Relaxed structures: F-43m GaAs(100) on Fm-3m LiF(100)

2 cells of GaAs(100) on 4 of LiF(100), with [001] along [011]; the film is strained by −0.7% and −0.7% in the plane and +0.7% along its normal. The learned potential PET-MAD placed the film on the substrate, for up to three pairs of terminations. DFT then relaxed up to 6 Å on each side of the interface, with the rest of the substrate held and the rest of the film rigid, and the same atoms of each slab alone.

The interface (16 As, 36 F, 16 Ga and 36 Li atoms), relaxed in r2SCAN+rVV10:
104
Lattice="5.6093 0 0 0 5.6093 0 0 0 53.76" pbc="T T F"
F 1.407 1.402 7.33
F 4.212 1.402 7.33
F 1.407 4.207 7.33
F 4.212 4.207 7.33
Li 0.002 2.803 7.413
Li 2.806 2.803 7.413
Li 0.002 5.607 7.413
Li 2.806 5.607 7.413
Li 1.407 1.404 9.346
Li 4.211 1.404 9.346
Li 1.407 4.209 9.346
Li 4.211 4.209 9.346
F 0.003 0 9.357
F 2.807 0 9.357
F 0.003 2.804 9.357
F 2.807 2.804 9.357
Li 0 0 11.346
Li 2.805 0 11.346
F 1.402 1.402 11.346
F 4.207 1.402 11.346
Li 0 2.805 11.346
Li 2.805 2.805 11.346
F 1.402 4.207 11.346
F 4.207 4.207 11.346
F 0 0 13.329
F 2.805 0 13.329
Li 1.402 1.402 13.329
Li 4.207 1.402 13.329
F 0 2.805 13.329
F 2.805 2.805 13.329
Li 1.402 4.207 13.329
Li 4.207 4.207 13.329
Li 0 0 15.312
Li 2.805 0 15.312
F 1.402 1.402 15.312
F 4.207 1.402 15.312
Li 0 2.805 15.312
Li 2.805 2.805 15.312
F 1.402 4.207 15.312
F 4.207 4.207 15.312
F 0 0 17.296
F 2.805 0 17.296
Li 1.402 1.402 17.296
Li 4.207 1.402 17.296
F 0 2.805 17.296
F 2.805 2.805 17.296
Li 1.402 4.207 17.296
Li 4.207 4.207 17.296
Li 0 0.002 19.284
Li 2.803 0.002 19.28
F 1.402 1.403 19.287
F 4.207 1.403 19.28
Li 2.802 2.804 19.284
Li 5.609 2.804 19.28
F 1.402 4.207 19.28
F 4.207 4.207 19.274
Li 4.206 4.206 21.216
Li 1.4 1.404 21.269
Li 4.206 1.402 21.301
F 2.821 2.822 21.276
F 5.593 2.821 21.271
Li 1.401 4.208 21.301
F 2.82 5.594 21.271
F 5.592 5.593 21.276
Li 2.762 0.045 23.223
F 1.401 1.404 23.183
F 4.205 1.402 23.24
Li 0.04 2.764 23.226
F 1.402 4.209 23.24
Li 0.041 0.042 23.32
Li 2.762 2.765 23.32
F 4.207 4.206 23.567
Ga 4.2 4.213 25.84
As 0.197 0.212 26.26
As 2.591 2.606 26.26
Ga 4.198 1.409 27.757
Ga 1.394 4.214 27.757
As 2.803 -0.001 29.192
As 5.593 2.819 29.192
Ga 1.393 1.409 30.6
Ga 4.198 4.214 30.612
As 5.6 0.007 32.025
As 2.796 2.811 32.025
Ga 4.198 1.409 33.447
Ga 1.393 4.214 33.447
As 2.796 0.007 34.869
As 5.6 2.811 34.869
Ga 1.393 1.409 36.291
Ga 4.198 4.214 36.291
As 5.6 0.007 37.712
As 2.796 2.811 37.712
Ga 4.198 1.409 39.134
Ga 1.393 4.214 39.134
As 2.796 0.007 40.556
As 5.6 2.811 40.556
Ga 1.393 1.409 41.978
Ga 4.198 4.214 41.978
As 5.601 0.011 43.39
As 2.793 2.81 43.389
Ga 4.195 1.41 44.847
Ga 1.39 4.212 44.843
As 5.385 3.027 46.36
As 3.003 5.403 46.358
Ga 1.385 1.408 46.455

The strained slab of F-43m GaAs(100) alone (16 As and 16 Ga atoms), relaxed in r2SCAN+rVV10:
32
Lattice="5.6093 0 0 0 5.6093 0 0 0 33.6" pbc="T T F"
Ga 4.19 4.218 6.584
As 0.194 0.221 6.731
As 2.577 2.604 6.731
Ga 4.19 1.413 8.255
Ga 1.385 4.217 8.255
As 2.791 0.007 9.699
As 5.591 2.816 9.699
Ga 1.387 1.412 11.115
Ga 4.191 4.216 11.12
As 5.594 0.009 12.538
As 2.79 2.813 12.538
Ga 4.192 1.411 13.96
Ga 1.387 4.215 13.96
As 2.79 0.009 15.381
As 5.594 2.813 15.381
Ga 1.387 1.411 16.803
Ga 4.192 4.215 16.803
As 5.594 0.009 18.225
As 2.79 2.813 18.225
Ga 4.192 1.411 19.647
Ga 1.387 4.215 19.647
As 2.79 0.009 21.069
As 5.594 2.813 21.069
Ga 1.387 1.411 22.49
Ga 4.192 4.215 22.49
As 5.595 0.013 23.903
As 2.787 2.812 23.901
Ga 4.189 1.411 25.36
Ga 1.384 4.214 25.356
As 5.379 3.029 26.872
As 2.997 5.405 26.871
Ga 1.379 1.409 26.967

The interface (16 As, 36 F, 16 Ga and 36 Li atoms), relaxed in r2SCAN+rVV10:
104
Lattice="5.6093 0 0 0 5.6093 0 0 0 56" pbc="T T F"
F 1.407 1.402 6.907
F 4.212 1.402 6.907
F 1.407 4.207 6.907
F 4.212 4.207 6.907
Li 0.002 2.803 6.989
Li 2.806 2.803 6.989
Li 0.002 5.607 6.989
Li 2.806 5.607 6.989
F 0.003 0 8.933
F 2.807 0 8.933
Li 1.407 1.404 8.922
Li 4.211 1.404 8.922
F 0.003 2.804 8.933
F 2.807 2.804 8.933
Li 1.407 4.209 8.922
Li 4.211 4.209 8.922
Li 0 0 10.922
Li 2.805 0 10.922
F 1.402 1.402 10.922
F 4.207 1.402 10.922
Li 0 2.805 10.922
Li 2.805 2.805 10.922
F 1.402 4.207 10.922
F 4.207 4.207 10.922
F 0 0 12.905
F 2.805 0 12.905
Li 1.402 1.402 12.905
Li 4.207 1.402 12.905
F 0 2.805 12.905
F 2.805 2.805 12.905
Li 1.402 4.207 12.905
Li 4.207 4.207 12.905
Li 0 0 14.889
Li 2.805 0 14.889
F 1.402 1.402 14.889
F 4.207 1.402 14.889
Li 0 2.805 14.889
Li 2.805 2.805 14.889
F 1.402 4.207 14.889
F 4.207 4.207 14.889
F 0 0 16.872
F 2.805 0 16.872
Li 1.402 1.402 16.872
Li 4.207 1.402 16.872
F 0 2.805 16.872
F 2.805 2.805 16.872
Li 1.402 4.207 16.872
Li 4.207 4.207 16.872
Li 0 0 18.861
Li 2.803 0 18.86
F 1.402 1.403 18.863
F 4.206 1.403 18.863
Li 0 2.805 18.861
Li 2.804 2.805 18.862
F 1.401 4.207 18.863
F 4.207 4.207 18.864
F 2.801 0 20.848
F 0 0.001 20.851
Li 1.401 1.403 20.861
Li 4.204 1.402 20.859
F 2.803 2.805 20.852
F 5.608 2.804 20.852
Li 1.401 4.206 20.862
Li 4.205 4.208 20.86
Li 2.801 0.001 22.801
Li 5.606 0.005 22.809
Li 2.806 2.804 22.814
Li 5.6 2.796 22.806
F 1.402 1.402 22.874
F 4.2 1.397 22.854
F 1.402 4.208 22.863
F 4.203 4.213 22.86
As 0.011 3.37 25.863
Ga 0.577 1.816 27.505
Ga 4.06 3.938 27.497
As 5.075 0.122 28.85
As 2.373 2.827 28.852
Ga 0.977 4.338 30.222
Ga 3.753 1.502 30.358
As 2.339 0.089 31.723
As 5.187 2.937 31.7
Ga 0.949 1.504 33.131
Ga 3.753 4.308 33.131
As 5.156 0.101 34.553
As 2.351 2.906 34.553
Ga 3.753 1.504 35.974
Ga 0.949 4.308 35.974
As 2.351 0.101 37.396
As 5.156 2.906 37.396
Ga 0.949 1.504 38.818
Ga 3.753 4.308 38.818
As 5.156 0.101 40.24
As 2.351 2.906 40.24
Ga 3.753 1.504 41.662
Ga 0.949 4.308 41.662
As 2.351 0.101 43.084
As 5.156 2.906 43.084
Ga 0.933 1.518 44.51
Ga 3.767 4.292 44.504
As 5.152 0.098 45.949
As 2.35 2.909 45.949
Ga 3.402 1.154 47.283
Ga 1.294 4.654 47.291
As 2.315 0.14 49.08

The strained slab of F-43m GaAs(100) alone (16 As and 16 Ga atoms), relaxed in r2SCAN+rVV10:
32
Lattice="5.6093 0 0 0 5.6093 0 0 0 38.4" pbc="T T F"
As 5.234 2.984 7.514
Ga 0.616 1.889 9.305
Ga 4.139 3.976 9.306
As 5.178 0.134 10.654
As 2.383 2.928 10.654
Ga 3.772 1.523 12.103
Ga 0.994 4.354 12.089
As 2.381 0.131 13.527
As 5.19 2.94 13.508
Ga 0.981 1.535 14.935
Ga 3.785 4.34 14.935
As 5.188 0.133 16.357
As 2.383 2.938 16.357
Ga 3.785 1.535 17.779
Ga 0.981 4.34 17.779
As 2.383 0.133 19.2
As 5.188 2.938 19.2
Ga 0.981 1.535 20.622
Ga 3.785 4.34 20.622
As 5.188 0.133 22.044
As 2.383 2.938 22.044
Ga 3.785 1.535 23.466
Ga 0.981 4.34 23.466
As 2.383 0.133 24.888
As 5.188 2.938 24.888
Ga 0.965 1.55 26.314
Ga 3.799 4.323 26.308
As 5.184 0.13 27.753
As 2.382 2.941 27.753
Ga 3.434 1.186 29.087
Ga 1.326 4.686 29.095
As 2.347 0.171 30.884
